Relaxed structures from a DFT study of gaseous HOCO; name: hydroxyformyl radical

They can include metastable forms and fragments. An ion may have rearranged or come apart. Learned potentials proposed many of the starting structures.

The neutral form of the molecule with SMILES O[C]=O (1 C, 1 H and 2 O atoms, doublet), relaxed in ωB97X-D3(BJ):
4
pbc="F F F"
O -0.739 0.475 -0.197
C 0.521 0.438 0.221
O 1.25 -0.479 0.368
H -1.032 -0.434 -0.392

The cation of the molecule with SMILES O[C]=O (1 C, 1 H and 2 O atoms, charge +1, singlet), relaxed in ωB97X-D3(BJ):
4
pbc="F F F"
O -0.699 0.348 -0.125
C 0.463 0.083 0.144
O 1.541 -0.062 0.412
H -1.305 -0.369 -0.432

The anion of the molecule with SMILES O[C]=O (1 C, 1 H and 2 O atoms, charge -1, singlet), relaxed in ωB97X-D3(BJ):
4
pbc="F F F"
O -0.792 0.459 -0.213
C 0.574 0.57 0.252
O 1.121 -0.528 0.315
H -0.903 -0.502 -0.354
